Relaxed surfaces of ZrGaCo2Al4 (I4/mmm)

Miller indices refer to the conventional cell with roughly a = 3.9 Å, c = 14.7 Å. A slab's termination, or an adsorbate's site, needn't be the most stable one. Unless it was free, the lattice is the bulk crystal's, which may come from another functional.

A (001) slab (8 Al, 4 Co, 2 Ga and 2 Zr atoms, net moment 1.8 μB), relaxed in r2SCAN with the first 6 atoms held:
16
Lattice="3.942 0 0 0 3.942 0 0 0 27.499" pbc="T T F"
Co 0 0 11.046
Co 1.971 1.971 11.32
Al 1.971 0 12.633
Al 0 1.971 12.633
Ga 0 0 14.866
Zr 1.971 1.971 14.866
Zr 0 0 7.578
Ga 1.971 1.971 7.562
Al 1.971 0 9.734
Al 0 1.971 9.734
Al 1.971 0 17.074
Al 0 1.971 17.074
Co 1.971 1.971 18.459
Co 0 0 18.67
Al 1.971 0 19.885
Al 0 1.971 19.885

A (116) slab (48 Al, 24 Co, 12 Ga and 12 Zr atoms, net moment 9.7 μB), relaxed in r2SCAN:
96
Lattice="5.5748 0 0 0 22.2874 0 0 0 26.0546" pbc="T T F"
Zr 0 0.177 7.671
Ga 2.787 0.552 7.693
Al 1.361 2.747 8.25
Al 4.213 2.747 8.25
Al 1.389 13.934 8.244
Al 4.186 13.934 8.244
Co 2.787 15.785 8.336
Co 2.787 4.634 8.513
Co 0 15.925 8.534
Al 1.44 17.815 8.483
Al 4.135 17.815 8.483
Al 1.402 6.668 8.572
Al 4.173 6.668 8.572
Co 0 4.775 8.658
Ga 0 20.119 9.042
Ga 0 9.203 9.246
Zr 2.787 20.33 9.287
Zr 2.787 9.019 9.5
Al 1.382 11.541 9.994
Al 4.193 11.541 9.994
Al 1.367 0.484 10.148
Al 4.208 0.484 10.148
Co 0 13.494 10.103
Co 0 2.411 10.238
Co 2.787 13.637 10.26
Co 2.787 2.536 10.377
Al 1.4 15.636 10.393
Al 4.175 15.636 10.393
Al 1.383 4.476 10.51
Al 4.192 4.476 10.51
Zr 0 18.139 11.148
Ga 2.787 18.16 11.104
Ga 2.787 6.924 11.231
Zr 0 6.983 11.271
Al 1.394 20.636 11.9
Al 4.181 20.636 11.9
Co 2.787 0.252 12.023
Al 1.387 9.492 11.975
Al 4.187 9.492 11.975
Co 2.787 11.406 11.954
Co 0 11.595 12.158
Al 1.401 13.497 12.197
Al 4.174 13.497 12.197
Co 0 0.447 12.261
Al 1.402 2.35 12.314
Al 4.173 2.35 12.314
Ga 0 16.019 12.965
Zr 2.787 16.025 12.963
Ga 0 4.862 13.089
Zr 2.787 4.856 13.092
Al 1.402 18.531 13.741
Al 4.173 18.531 13.741
Co 0 20.434 13.794
Al 1.401 7.384 13.857
Al 4.174 7.384 13.857
Co 0 9.286 13.896
Co 2.787 20.629 14.032
Co 2.787 9.475 14.1
Al 1.387 11.389 14.08
Al 4.187 11.389 14.08
Al 1.394 0.245 14.155
Al 4.181 0.245 14.155
Zr 0 13.898 14.784
Ga 2.787 13.957 14.823
Zr 0 2.742 14.906
Ga 2.787 2.721 14.95
Al 1.383 16.405 15.545
Al 4.192 16.405 15.545
Al 1.4 5.245 15.661
Al 4.175 5.245 15.661
Co 2.787 18.345 15.677
Co 2.787 7.244 15.794
Co 0 18.47 15.817
Al 1.367 20.397 15.907
Al 4.208 20.397 15.907
Co 0 7.387 15.951
Al 1.382 9.34 16.06
Al 4.193 9.34 16.06
Zr 2.787 11.862 16.554
Zr 2.787 0.551 16.767
Ga 0 11.678 16.809
Ga 0 0.762 17.012
Co 0 16.106 17.397
Co 0 4.956 17.52
Al 1.402 14.213 17.483
Al 4.173 14.213 17.483
Co 2.787 16.247 17.541
Al 1.44 3.066 17.571
Al 4.135 3.066 17.571
Co 2.787 5.096 17.719
Al 1.389 6.947 17.81
Al 4.186 6.947 17.81
Al 1.361 18.134 17.805
Al 4.213 18.134 17.805
Ga 2.787 20.329 18.362
Zr 0 20.704 18.384

A (114) slab (20 Al, 10 Co, 5 Ga and 5 Zr atoms, net moment 4.8 μB), relaxed in r2SCAN:
40
Lattice="5.5748 0 0 2.7874 9.2376 0 0 0 24.3625" pbc="T T F"
Al 1.352 1.623 7.422
Al 4.223 1.623 7.422
Ga 2.787 4.464 7.644
Zr 5.575 4.226 7.826
Co 2.787 8.818 7.762
Al 4.191 6.896 7.91
Al 6.959 6.896 7.91
Co 5.575 9.011 7.857
Al 4.193 9.139 9.732
Al 6.957 9.139 9.732
Zr 2.787 2.546 9.933
Ga 5.575 2.495 9.937
Co 5.575 7.048 9.899
Co 2.787 7.237 10.037
Al 4.183 5.155 10.184
Al 6.967 5.155 10.184
Al 4.175 7.441 11.952
Al 6.975 7.441 11.952
Co 2.787 5.318 12.086
Ga 2.787 0.827 12.181
Zr 5.575 0.827 12.181
Co 5.575 5.573 12.276
Al 1.387 3.45 12.411
Al 4.187 3.45 12.411
Al 4.179 5.736 14.178
Al 6.97 5.736 14.178
Co 5.575 3.654 14.326
Zr 5.575 8.345 14.43
Ga 2.787 8.396 14.426
Co 2.787 3.843 14.463
Al 1.405 1.752 14.631
Al 4.17 1.752 14.631
Co 2.787 1.88 16.506
Al 1.403 3.995 16.452
Al 4.172 3.995 16.452
Zr 2.787 6.665 16.536
Co 5.575 2.073 16.6
Ga 5.575 6.427 16.718
Al 1.352 0.03 16.94
Al 4.223 0.03 16.94
